Relaxed crystal structures

LiGeTaO5 (C2/c), relaxed in PBE:
{"group": "C2/c", "cell": {"a": 7.67, "b": 8.193, "c": 7.563, "beta": 119.5}, "sites": [["Li", "4e", 0, 0.308, 0.25], ["Ge", "4e", 0, 0.6396, 0.25], ["Ta", "4a", 0, 0, 0], ["O", "4e", 0, 0.067, 0.25], ["O", "8f", 0.0001, 0.2367, 0.5583], ["O", "8f", 0.1987, 0.4964, 0.3496]]}

LiReO4 (P6422), relaxed in PBE:
{"group": "P6_422", "cell": {"a": 5.834, "c": 12.907}, "sites": [["Li", "3c", 0.5, 0, 0], ["Re", "3d", 0.5, 0, 0.5], ["O", "12k", 0.1987, 0.4275, 0.7554]]}

LiReO4 (F-43m), relaxed in PBE:
{"group": "F-43m", "cell": {"a": 8.527}, "sites": [["Li", "4a", 0, 0, 0], ["Re", "4c", 0.25, 0.25, 0.25], ["O", "16e", 0.1323, 0.1323, 0.1323]]}

LiReO4 (P-43m), relaxed in PBE:
{"group": "P-43m", "cell": {"a": 4.377}, "sites": [["Re", "1a", 0, 0, 0], ["Li", "1b", 0.5, 0.5, 0.5], ["O", "4e", 0.2298, 0.2298, 0.2298]]}

LiReO4 (R-3m), relaxed in PBE:
{"group": "R-3m", "cell": {"a": 6.14, "c": 24.881}, "sites": [["Re", "6c", 0, 0, 0.2607], ["Li", "6c", 0, 0, 0.411], ["O", "6c", 0, 0, 0.3305], ["O", "18h", 0.1544, 0.8456, 0.2377]]}
